Relaxed crystal structures

CuFe2O4 (Imma), relaxed in r2SCAN+U:
{"group": "Imma", "cell": {"a": 5.829, "b": 11.72, "c": 8.736}, "sites": [["Cu", "4a", 0, 0, 0], ["Cu", "4e", 0, 0.25, 0.9734], ["Fe", "8g", 0.25, 0.1244, 0.25], ["Fe", "8h", 0, 0.1203, 0.6079], ["O", "4e", 0, 0.25, 0.2553], ["O", "4e", 0, 0.25, 0.7239], ["O", "8h", 0, 0.0114, 0.2684], ["O", "16j", 0.2285, 0.1248, 0.0149]]}

CuFe2O4 (Imma), relaxed in r2SCAN+U:
{"group": "Imma", "cell": {"a": 5.828, "b": 23.259, "c": 8.782}, "sites": [["Cu", "4a", 0, 0, 0], ["Cu", "8h", 0, 0.1249, -0.0005], ["Cu", "4e", 0, 0.25, 0.0263], ["Fe", "8g", 0.25, 0.0616, 0.25], ["Fe", "8g", 0.25, 0.6867, 0.25], ["Fe", "8h", 0, 0.0624, 0.6099], ["Fe", "8h", 0, 0.1846, 0.3917], ["O", "8h", 0, 0.0028, 0.2659], ["O", "16j", 0.2312, 0.0623, 0.014], ["O", "8h", 0, 0.1197, 0.2647], ["O", "8h", 0, 0.1293, 0.7306], ["O", "16j", 0.2292, 0.1872, 0.9839], ["O", "4e", 0, 0.25, 0.7451], ["O", "4e", 0, 0.25, 0.2763]]}

CuFe2O4 (P4122), relaxed in r2SCAN+U:
{"group": "P4_122", "cell": {"a": 5.813, "c": 8.764}, "sites": [["Cu", "4a", 0, 0.247, 0], ["Fe", "4b", 0.5, 0.2427, 0], ["Fe", "4c", 0.2513, 0.2513, 0.375], ["O", "8d", 0.9821, 0.2524, 0.2603], ["O", "8d", 0.5129, 0.2531, 0.2404]]}
